Relaxed surfaces of CaHf3N4 (R-3m)

Miller indices refer to the conventional cell with roughly a = 3.2 Å, c = 32.5 Å. A slab's termination, or an adsorbate's site, needn't be the most stable one. Unless it was free, the lattice is the bulk crystal's, which may come from another functional.

A (0001) slab (2 Ca, 6 Hf and 8 N atoms), relaxed in r2SCAN:
16
Lattice="3.2331 0 0 0 5.5998 0 0 0 25.8296" pbc="T T F"
Ca 0 5.481 7.627
N 1.617 0.861 9.105
N 0 3.796 9.244
Hf 0 1.907 10.16
Hf 1.617 4.643 10.306
N 0 0.032 11.634
N 1.617 2.77 11.593
Hf 1.617 0.933 12.915
Hf 0 3.733 12.915
N 0 1.834 14.196
N 1.617 4.696 14.237
Hf 1.617 2.823 15.524
Hf 0 5.56 15.67
N 0 3.67 16.585
N 1.617 1.006 16.724
Ca 0 1.986 18.203

A (01-18) slab (5 Ca, 15 Hf and 20 N atoms), relaxed in r2SCAN:
40
Lattice="3.2331 0 0 0 13.1375 0 0 0 24.5262" pbc="T T F"
N 0 3.252 7.536
Ca 1.617 5.214 7.501
N 0 0.173 7.662
Hf 1.617 1.859 7.718
N 0 10.173 7.667
N 0 7.109 7.767
Hf 1.617 11.732 7.84
Hf 1.617 8.594 7.873
N 1.617 1.754 9.792
Hf 0 0.23 9.988
Ca 0 3.622 9.954
N 1.617 5.447 10.018
Hf 0 6.882 9.976
N 1.617 8.545 9.985
Hf 0 10.194 10.025
N 1.617 11.798 9.96
N 0 0.173 12.165
N 0 6.966 12.2
Hf 1.617 11.789 12.209
Ca 1.617 1.999 12.263
Hf 1.617 5.346 12.317
Hf 1.617 8.567 12.263
N 0 10.169 12.326
N 0 3.825 12.361
Hf 0 3.767 14.538
Hf 0 6.94 14.501
N 1.617 8.59 14.541
N 1.617 11.688 14.508
Ca 0 0.375 14.572
N 1.617 5.337 14.566
Hf 0 10.253 14.55
N 1.617 2.243 14.734
Hf 1.617 5.403 16.687
Hf 1.617 8.541 16.653
Hf 1.617 2.138 16.808
N 0 10.026 16.759
N 0 3.824 16.864
N 0 6.962 16.86
N 0 0.745 16.99
Ca 1.617 11.921 17.025

A (0 1 -1 11) slab (12 Ca, 36 Hf and 48 N atoms), relaxed in r2SCAN:
96
Lattice="6.4661 0 0 1.6165 14.9079 0 0 0 27.2012" pbc="T T F"
Ca 6.469 0.507 7.239
N 1.558 2.035 7.982
N 4.909 2.035 7.987
Hf 3.234 3.313 8.243
Hf 6.467 3.462 8.321
N 4.835 4.989 8.346
N 1.631 4.985 8.36
Hf 3.234 6.466 8.728
Hf 6.466 6.501 8.742
N 1.617 8.036 8.799
N 4.851 8.032 8.804
Hf 3.231 9.665 9.104
Hf 6.468 9.673 9.105
N 4.849 11.062 9.135
N 1.618 11.055 9.153
Ca 3.243 12.94 9.311
Ca 6.457 12.942 9.311
N 1.617 14.805 9.798
Hf 1.635 1.328 10.025
Hf 4.832 1.32 10.022
N 4.85 14.799 9.962
N 3.235 2.975 10.325
N 6.466 2.98 10.369
Hf 1.625 4.59 10.676
Hf 4.842 4.589 10.666
N 3.234 6.187 10.832
N 6.466 6.185 10.839
Hf 1.618 7.739 11.107
Hf 4.848 7.742 11.109
N 3.235 9.262 11.147
N 6.465 9.261 11.146
Ca 1.616 11.097 11.564
Ca 4.851 11.095 11.564
N 3.23 12.883 11.912
N 6.47 12.886 11.913
Hf 1.618 14.344 12.054
Hf 4.851 14.324 12.062
N 1.609 1.045 12.338
N 4.858 1.046 12.329
Hf 3.233 2.637 12.576
Hf 6.465 2.651 12.592
N 1.615 4.196 12.927
N 4.851 4.197 12.918
Hf 3.23 5.812 13.068
Hf 6.47 5.817 13.075
N 1.617 7.326 13.241
N 4.85 7.325 13.24
Ca 3.233 9.123 13.601
Ca 6.466 9.124 13.6
N 1.616 10.921 13.96
N 4.849 10.922 13.961
Hf 3.229 12.429 14.126
Hf 6.469 12.434 14.134
N 4.848 14.05 14.283
N 1.618 14.051 14.274
Hf 1.618 0.688 14.609
Hf 4.85 0.702 14.625
N 3.225 2.293 14.872
N 6.474 2.294 14.863
Hf 1.615 3.903 15.147
Hf 4.848 3.923 15.139
N 3.229 5.36 15.289
N 6.469 5.363 15.289
Ca 1.617 7.15 15.638
Ca 4.848 7.152 15.637
N 3.234 8.986 16.056
N 6.464 8.985 16.054
Hf 1.615 10.508 16.094
Hf 4.851 10.505 16.092
N 3.234 12.062 16.362
N 6.466 12.06 16.37
Hf 1.608 13.657 16.525
Hf 4.857 13.657 16.535
N 1.616 0.359 16.832
N 4.847 0.364 16.876
Hf 3.251 2.019 17.179
Hf 6.447 2.011 17.176
N 4.849 3.448 17.239
N 1.616 3.442 17.403
Ca 3.243 5.305 17.891
Ca 6.456 5.307 17.891
N 1.615 7.192 18.048
N 4.85 7.185 18.066
Hf 3.231 8.573 18.096
Hf 6.468 8.582 18.097
N 1.616 10.211 18.402
N 4.848 10.215 18.397
Hf 3.233 11.746 18.459
Hf 6.465 11.78 18.473
N 1.602 13.262 18.841
N 4.864 13.258 18.855
Hf 3.232 14.784 18.88
Hf 4.849 0.026 18.958
N 3.173 1.304 19.214
N 6.525 1.304 19.219
Ca 1.614 2.832 19.963

A (01-15) slab (8 Ca, 24 Hf and 32 N atoms), relaxed in r2SCAN:
64
Lattice="6.4661 0 0 1.6165 11.7739 0 0 0 25.3024" pbc="T T F"
Ca 1.617 11.332 7.167
N 3.158 9.684 7.758
N 6.542 9.682 7.754
Hf 4.849 8.544 8.17
Hf 1.617 8.393 8.26
N 3.238 6.781 8.522
N 6.462 6.781 8.531
Hf 1.618 5.319 8.968
Hf 4.849 5.355 8.968
N 3.23 3.793 9.175
N 6.471 3.811 9.202
Hf 1.623 2.226 9.535
Hf 4.845 2.23 9.532
N 6.465 0.77 9.597
N 3.235 0.84 9.842
Ca 3.256 10.748 9.946
Ca 6.443 10.749 9.946
N 4.851 8.825 10.243
N 1.615 8.802 10.301
Hf 3.248 7.376 10.785
Hf 6.451 7.383 10.787
N 1.615 5.805 11.01
N 4.852 5.811 11.022
Hf 6.457 4.246 11.447
Hf 3.244 4.25 11.447
N 1.61 2.642 11.575
N 4.856 2.634 11.575
Hf 3.23 1.054 12.038
Hf 6.469 1.068 12.084
N 3.241 11.361 12.344
N 6.459 11.363 12.35
Ca 1.617 9.553 12.642
Ca 4.849 9.555 12.66
N 3.225 7.748 12.958
N 6.473 7.746 12.952
Hf 4.847 6.267 13.218
Hf 1.619 6.281 13.264
N 3.24 4.693 13.727
N 6.46 4.701 13.727
Hf 1.606 3.085 13.856
Hf 4.859 3.089 13.855
N 3.235 1.53 14.292
N 6.463 1.524 14.28
Hf 3.218 11.733 14.517
Hf 6.481 11.726 14.516
N 4.851 10.307 15.002
N 1.616 10.284 15.059
Ca 3.21 8.361 15.356
Ca 6.489 8.36 15.357
N 1.615 6.495 15.461
N 4.85 6.565 15.705
Hf 3.227 5.109 15.768
Hf 6.471 5.105 15.77
N 1.619 3.542 16.127
N 4.845 3.524 16.1
Hf 3.231 2.016 16.335
Hf 6.467 1.98 16.334
N 1.611 0.554 16.781
N 4.853 0.554 16.771
Hf 4.849 10.715 17.042
Hf 1.617 10.565 17.132
N 3.308 9.425 17.545
N 6.39 9.427 17.548
Ca 4.85 7.777 18.136

A (0 1 -1 11) slab (6 Ca, 18 Hf and 24 N atoms), relaxed in r2SCAN with the first 18 atoms held:
48
Lattice="3.2331 0 0 1.6165 14.9079 0 0 0 26.771" pbc="T T F"
N 3.233 9.243 11.14
Ca 1.617 11.052 11.57
N 3.233 12.86 12.001
Hf 1.617 14.345 12.124
N 1.617 1.043 12.362
Hf 3.233 2.634 12.585
N 1.617 4.224 12.809
Hf 3.233 5.83 13.047
N 1.617 7.315 13.17
Ca 3.233 9.123 13.601
N 1.617 10.932 14.031
Hf 3.233 12.417 14.155
N 1.617 14.023 14.392
Hf 1.617 0.705 14.616
N 3.233 2.296 14.839
Hf 1.617 3.901 15.077
N 3.233 5.387 15.201
Ca 1.617 7.195 15.631
Ca 3.233 0.383 7.289
N 1.617 1.962 7.93
Hf 3.233 3.4 8.283
N 1.617 4.966 8.299
Hf 3.233 6.467 8.685
N 1.617 8.033 8.761
Hf 3.233 9.666 9.09
N 1.617 11.037 9.177
Ca 3.233 12.92 9.382
N 1.617 14.79 9.885
Hf 1.617 1.321 10.103
N 3.233 2.987 10.337
Hf 1.617 4.601 10.614
N 3.233 6.174 10.806
Hf 1.617 7.727 11.055
N 3.233 8.977 16.08
Hf 1.617 10.523 16.164
N 3.233 12.072 16.401
Hf 1.617 13.63 16.608
N 1.617 0.389 16.867
Hf 3.233 2.059 17.244
N 1.617 3.486 17.207
Ca 3.233 5.289 17.824
N 1.617 7.148 18.065
Hf 3.233 8.567 18.117
N 1.617 10.187 18.453
Hf 3.233 11.767 18.525
N 1.617 13.258 18.909
Hf 1.617 0.017 18.977
N 3.233 1.289 19.142

A (0 1 -1 14) slab (6 Ca, 18 Hf and 24 N atoms), relaxed in r2SCAN:
48
Lattice="3.2331 0 0 0 16.958 0 0 0 26.2262" pbc="T T F"
N 0 8.197 7.69
Hf 1.617 9.414 8.009
Ca 0 4.367 8.379
N 0 11.043 8.367
Hf 1.617 12.461 8.9
N 0 13.963 9.155
N 1.617 5.836 9.285
Hf 0 7.26 9.537
Hf 1.617 15.556 9.627
N 0 16.906 9.817
N 1.617 8.833 10.061
Ca 1.617 1.797 10.206
Hf 0 10.357 10.611
N 0 3.63 10.905
N 1.617 11.909 10.95
Hf 1.617 5.04 11.298
Hf 0 13.413 11.413
N 1.617 14.916 11.618
N 0 6.652 11.793
Ca 0 16.675 12.2
Hf 1.617 8.201 12.262
N 1.617 1.445 12.707
N 0 9.707 12.776
Hf 0 2.903 13.049
Hf 1.617 11.296 13.177
N 1.617 4.493 13.45
N 0 12.754 13.52
Hf 0 5.999 13.964
Ca 1.617 14.483 14.026
N 1.617 7.547 14.433
N 0 16.241 14.608
Hf 1.617 0.786 14.814
Hf 0 9.159 14.928
N 0 2.29 15.276
N 1.617 10.569 15.322
Hf 1.617 3.842 15.615
Ca 0 12.402 16.02
N 0 5.366 16.165
N 1.617 14.251 16.409
Hf 0 15.602 16.599
Hf 1.617 6.939 16.689
N 0 8.363 16.942
N 1.617 0.236 17.071
Hf 0 1.738 17.326
Ca 1.617 9.832 17.847
N 1.617 3.156 17.859
Hf 0 4.785 18.217
N 1.617 6.002 18.536
